Relaxed point defects in BeZnSi2P4 (I-4)

Each is one defect in a periodic cell, named by the atoms that it adds and removes. Nearby atoms may have rearranged, and its site needn't be the most stable one. Unless it was free, the lattice is the bulk crystal's, which may come from another functional.

One interstitial Co atom (Be6CoP24Si12Zn6, charge +1, atomic moments summing to 1.9 μB), loosely relaxed in HSE06:
49
Lattice="2.6212 -7.8637 -5.1781 2.6212 7.8637 -5.1781 7.8637 -2.6212 5.1781" pbc="T T T"
Zn 5.275 -2.493 -7.685
P 6.605 -3.92 -6.409
P 9.066 -1.259 -6.412
P 3.793 -1.249 -6.399
P 6.601 1.327 -6.416
P 3.828 3.965 -6.409
Si 5.229 -5.226 -5.172
Be 2.608 -2.612 -5.154
Be 7.824 -2.571 -5.181
Be 13.081 -2.594 -5.163
Si 5.196 0.048 -5.199
Be 7.838 2.638 -5.182
P 6.467 -1.356 -3.962
P 11.755 -1.345 -3.955
P 3.89 1.408 -3.964
P 6.507 3.897 -3.988
P 3.933 6.665 -3.953
P 6.524 -6.599 -3.935
P 3.939 -3.846 -3.943
P 9.131 -3.81 -3.947
P 9.165 1.405 -3.944
Zn 7.812 0.013 -2.663
Si 5.168 2.7 -2.671
Si 5.219 -7.827 -2.588
Zn 2.601 -5.217 -2.592
Zn 7.863 -5.232 -2.589
Si 5.219 -2.606 -2.578
Si 10.469 -2.599 -2.635
Zn 2.615 0.008 -2.588
Si 10.453 2.628 -2.573
Zn 7.785 5.238 -2.564
P 6.351 1.452 -1.257
P 9.231 -6.54 -1.215
P 6.458 -3.919 -1.244
P 9.246 -1.37 -1.217
P 3.997 -1.3 -1.231
P 1.237 1.318 -1.209
P 9.229 3.953 -1.239
Co 7.859 0.195 -0.101
Si 7.834 -7.836 -0.005
Si 7.853 -2.682 0.016
Si 2.588 -2.581 -0.02
Be 5.196 0.049 -0.007
Be 10.465 0.029 0.002
Si 7.799 2.715 -0.014
P 9.148 -4.02 1.264
P 6.575 -1.258 1.266
P 9.159 1.339 1.335
Si 7.866 0.012 2.671

One interstitial Co atom (Be6CoP24Si12Zn6, atomic moments summing to 1.1 μB), loosely relaxed in HSE06:
49
Lattice="2.6212 -7.8637 -5.1781 2.6212 7.8637 -5.1781 7.8637 -2.6212 5.1781" pbc="T T T"
Zn 5.265 -2.639 -7.8
Si 7.851 -0.005 -7.777
P 6.613 -3.956 -6.422
P 3.843 -1.3 -6.441
P 9.073 -1.311 -6.425
P 6.616 1.291 -6.43
P 3.863 3.943 -6.428
Si 5.223 -5.245 -5.191
Be 7.811 -2.615 -5.196
Si 5.249 -0.01 -5.185
Si 10.421 -0.014 -5.163
Be 2.68 2.562 -5.218
Be 7.84 2.622 -5.173
Si 5.231 5.243 -5.184
P 6.514 -6.624 -3.954
P 3.936 -3.859 -3.963
P 9.158 -3.833 -3.972
P 11.75 -1.388 -3.959
P 3.935 6.632 -3.963
P 6.521 -1.396 -3.944
P 3.957 1.359 -3.946
P 9.157 1.389 -3.935
P 6.514 3.86 -3.946
Co 10.452 -5.432 -2.848
Zn 2.615 -5.253 -2.617
Zn 7.807 -5.24 -2.585
Si 5.219 -2.624 -2.587
Si 10.457 -2.612 -2.597
Zn 2.609 -0.007 -2.594
Zn 7.846 -0.009 -2.586
Si 5.24 2.61 -2.584
Si 10.474 2.619 -2.587
P 9.197 -6.607 -1.206
P 6.456 -3.909 -1.223
P 3.994 -1.323 -1.233
P 9.236 -1.33 -1.232
P 1.227 1.323 -1.233
P 6.47 1.319 -1.229
P 9.244 3.93 -1.249
Be 10.468 -10.475 -0.008
Be 10.453 -5.25 -0.016
Si 7.846 -2.609 0.005
Be 5.231 0.005 0.003
Si 7.879 2.615 -0.019
P 9.219 1.169 1.145
P 9.137 -4.005 1.224
P 6.566 -1.215 1.234
Zn 5.243 -2.618 2.572
Si 7.871 0.014 2.598

One interstitial Co atom (Be6CoP24Si12Zn6, charge -1), loosely relaxed in HSE06:
49
Lattice="2.6212 -7.8637 -5.1781 2.6212 7.8637 -5.1781 7.8637 -2.6212 5.1781" pbc="T T T"
Zn 5.222 -2.649 -7.817
Si 7.852 -0.009 -7.775
P 6.6 -3.95 -6.431
P 3.818 -1.317 -6.441
P 9.073 -1.312 -6.414
P 6.613 1.281 -6.422
P 3.877 3.946 -6.447
Si 5.223 -5.249 -5.195
Be 7.815 -2.641 -5.181
Si 5.232 -0.04 -5.198
Si 10.436 0.008 -5.178
Be 2.701 2.573 -5.219
Be 7.841 2.626 -5.173
P 3.941 -3.86 -3.962
P 9.162 -3.834 -3.969
P 11.741 -1.388 -3.96
P 3.964 1.357 -3.954
P 3.925 6.631 -3.963
P 6.52 -6.622 -3.947
P 6.528 -1.401 -3.945
P 9.154 1.387 -3.931
P 6.509 3.865 -3.945
Co 10.463 -5.446 -2.86
Zn 2.623 -5.262 -2.629
Zn 7.852 -5.254 -2.579
Si 5.23 -2.631 -2.587
Si 10.454 -2.642 -2.604
Zn 2.601 0.012 -2.589
Zn 7.841 -0.007 -2.574
Si 5.231 2.611 -2.583
Si 10.463 2.629 -2.581
P 1.205 1.356 -1.252
P 9.214 -6.596 -1.188
P 6.473 -3.912 -1.223
P 3.997 -1.32 -1.24
P 9.248 -1.329 -1.236
P 6.467 1.328 -1.226
P 9.223 3.909 -1.224
Be 10.462 -10.465 -0.019
Be 10.45 -5.243 -0.009
Si 2.606 -2.615 -0.013
Si 7.848 -2.593 0.009
Be 5.234 0.008 0.002
Si 7.875 2.584 0.045
P 9.238 1.145 1.118
P 9.133 -3.997 1.232
P 6.562 -1.207 1.243
Zn 5.251 -2.621 2.582
Si 7.866 0.085 2.56

One interstitial Co atom (Be6CoP24Si12Zn6, charge +3), loosely relaxed in HSE06:
49
Lattice="2.6212 -7.8637 -5.1781 2.6212 7.8637 -5.1781 7.8637 -2.6212 5.1781" pbc="T T T"
Zn 5.255 -2.599 -7.785
Zn 5.251 2.578 -7.781
Si 7.89 -0.054 -7.717
P 6.631 -3.937 -6.438
P 9.097 -1.364 -6.389
P 3.901 -1.295 -6.425
P 6.663 1.299 -6.429
P 3.855 3.916 -6.436
Be 2.656 -7.849 -5.164
Si 5.308 -5.211 -5.179
Be 7.825 -2.654 -5.168
Si 5.275 0.013 -5.194
Si 10.453 -0.03 -5.204
Be 7.859 2.602 -5.159
Si 5.225 5.192 -5.182
P 3.935 -3.891 -3.978
P 9.228 -3.947 -4.01
P 11.762 -1.406 -3.984
P 3.968 1.375 -3.955
P 9.198 1.38 -3.967
P 3.982 6.632 -3.971
P 6.606 -6.678 -3.944
P 6.533 -1.389 -3.949
P 6.543 3.834 -3.939
Si 10.512 -2.661 -2.592
Si 5.22 -2.622 -2.634
Zn 2.666 -0.029 -2.638
Zn 7.903 -0.047 -2.62
Si 5.229 2.616 -2.58
Zn 7.836 5.243 -2.61
Zn 7.766 -5.089 -2.454
P 9.27 -6.623 -1.321
P 9.28 -1.335 -1.274
P 9.36 3.983 -1.324
P 6.412 -3.842 -1.172
P 3.986 -1.384 -1.249
P 1.367 1.266 -1.178
P 6.541 1.335 -1.199
Be 10.504 -5.205 -0.059
Be 5.149 -0.089 -0.072
Si 7.986 2.711 -0.128
Si 7.895 -2.571 -0.037
Be 10.498 -0.029 -0.034
P 9.168 -3.994 1.185
P 9.13 1.235 1.183
Co 6.395 1.253 1.241
P 6.635 -1.181 1.309
Si 7.912 -5.262 2.538
Si 8.014 -0.065 2.687
